Relaxed point defects in AlSiTe3As4 (P-3)

Each is one defect in a periodic cell, named by the atoms that it adds and removes. Nearby atoms may have rearranged, and its site needn't be the most stable one. Unless it was free, the lattice is the bulk crystal's, which may come from another functional.

One interstitial H atom (Al6As24HSi6Te18, charge +1), relaxed in r2SCAN+rVV10:
55
Lattice="10.4786 6.0498 0 0 12.0997 0 0 0 12.2973" pbc="T T T"
Al 10.423 14.172 0.004
Si 3.439 6.126 1.118
Si 10.406 6.129 1.142
Si 6.926 12.166 1.12
Te 2.189 3.997 1.698
Te 5.91 6.063 1.699
Te 2.204 8.249 1.746
Te 9.167 8.265 1.712
Te 5.686 10.031 1.707
Te 9.399 12.105 1.701
Te 5.695 14.292 1.739
Te 9.174 16.09 1.728
Te 2.385 12.157 1.761
H 1.962 12.985 4.522
As 0.155 3.888 5.33
As 1.879 6.861 5.344
As 8.865 6.86 5.325
As 5.338 7.004 5.311
As 7.147 10.009 5.32
As 8.854 13.066 5.293
As 7.139 15.996 5.304
As 3.665 3.887 5.397
As 0.228 10.02 5.389
As 3.637 9.956 5.486
As 5.325 12.915 5.46
As 1.9 13.026 6.056
As 5.432 4.987 6.707
As 0.144 7.945 6.716
As 7.128 7.969 6.694
As 8.9 11.045 6.691
As 1.883 4.866 6.788
As 3.585 7.871 6.8
As 7.113 14.006 6.753
As 8.868 16.966 6.765
As 10.36 8.039 6.87
As 5.448 10.899 6.868
As 1.905 10.818 7.008
As 3.825 14.12 7.003
Te 1.196 2.174 10.54
Te 4.666 3.982 10.514
Te 7.968 6.143 10.506
Te 0.973 6.158 10.507
Te 4.674 8.245 10.54
Te 8.153 10.034 10.488
Te 4.452 12.194 10.545
Te 1.177 10.018 10.585
Te 8.167 14.292 10.551
Si 3.432 6.11 11.124
Si 10.416 6.106 11.149
Si 6.925 12.153 11.125
Al 10.411 10.157 12.226
Al 3.448 2.092 12.293
Al 6.921 4.093 12.256
Al 6.938 8.124 12.259
Al 3.441 10.138 12.291

One interstitial H atom (Al6As24HSi6Te18, charge -1), loosely relaxed in r2SCAN+rVV10:
55
Lattice="10.4786 6.0498 0 0 12.0997 0 0 0 12.2973" pbc="T T T"
Al 7.011 8.06 0.007
Al 10.454 14.124 0.002
Si 3.498 6.066 1.145
Si 6.989 12.099 1.052
Si 0.014 0.026 1.687
Te 2.254 3.938 1.714
Te 5.96 5.997 1.749
Te 9.192 8.344 1.734
Te 5.746 9.976 1.667
Te 2.638 12.12 1.724
Te 9.449 12.062 1.673
Te 5.756 14.226 1.67
Te 9.148 15.878 1.709
Te 2.254 8.187 1.754
H 10.469 18.1 3.176
As 1.741 1.07 5.367
As 0.002 4.03 5.4
As 3.552 4.055 5.422
As 8.69 7.012 5.368
As 5.214 7.12 5.435
As 0.055 10.075 5.37
As 3.493 10.051 5.396
As 7.044 10.098 5.409
As 5.209 13.051 5.399
As 8.719 13.169 5.416
As 6.965 16.114 5.395
As 1.717 6.997 5.45
As 3.494 2.025 6.807
As 1.763 4.971 6.838
As 5.276 5.096 6.826
As 10.423 8.04 6.774
As 0 8.095 6.833
As 3.432 8.063 6.845
As 7.007 8.081 6.817
As 5.252 11.035 6.804
As 1.767 11.148 6.768
As 8.766 11.148 6.811
As 6.92 14.101 6.81
As 8.755 17.091 6.768
Te 4.722 3.93 10.526
Te 1.036 6.098 10.531
Te 8.218 9.947 10.464
Te 4.519 12.137 10.467
Te 8.223 14.202 10.48
Te 4.741 8.177 10.576
Te 1.204 2.055 10.659
Te 8.092 6.062 10.664
Te 1.184 10.027 10.665
Si 3.492 6.051 11.15
Si 6.98 12.073 11.059
Si 10.476 18.139 11.598
Al 3.477 10.109 12.284
Al 10.465 10.075 12.255
Al 3.502 14.102 12.275
Al 7.006 16.113 12.271

One interstitial H atom (Al6As24HSi6Te18, atomic moments summing to 0.6 μB), loosely relaxed in r2SCAN+rVV10:
55
Lattice="10.4786 6.0498 0 0 12.0997 0 0 0 12.2973" pbc="T T T"
Si 3.497 6.066 1.14
Si 6.989 12.112 1.068
Si 0.007 0.02 1.677
Te 2.245 3.935 1.709
Te 5.957 6.004 1.742
Te 2.266 8.195 1.748
Te 9.172 8.312 1.743
Te 5.754 9.986 1.695
Te 2.622 12.083 1.712
Te 9.448 12.07 1.698
Te 5.759 14.236 1.705
Te 9.164 15.888 1.696
H 0.006 12.027 3.179
As 1.739 1.061 5.377
As 0.003 4.036 5.4
As 3.547 4.061 5.424
As 1.723 6.995 5.449
As 8.698 7.017 5.377
As 5.212 7.119 5.426
As 3.497 10.05 5.395
As 0.052 10.086 5.385
As 7.042 10.105 5.407
As 5.211 13.045 5.41
As 8.723 13.161 5.418
As 6.959 16.113 5.395
As 3.493 2.026 6.801
As 1.759 4.973 6.842
As 5.274 5.1 6.823
As 10.429 8.048 6.774
As 0.003 8.093 6.824
As 3.437 8.063 6.842
As 7.002 8.084 6.806
As 5.251 11.03 6.811
As 1.775 11.143 6.772
As 8.765 11.143 6.814
As 6.929 14.1 6.807
As 8.745 17.095 6.767
Te 4.721 3.921 10.516
Te 1.036 6.102 10.525
Te 8.217 9.948 10.484
Te 4.525 12.139 10.484
Te 8.223 14.208 10.491
Te 4.739 8.172 10.558
Te 1.192 2.06 10.663
Te 8.099 6.068 10.669
Te 1.183 10.038 10.653
Si 3.492 6.044 11.146
Si 6.985 12.079 11.07
Si 0.002 12.093 11.56
Al 0.002 8.064 12.282
Al 6.987 8.07 12.29
Al 3.496 10.084 12.259
Al 10.456 10.093 12.263
Al 3.506 14.116 12.278
Al 6.976 16.111 12.263
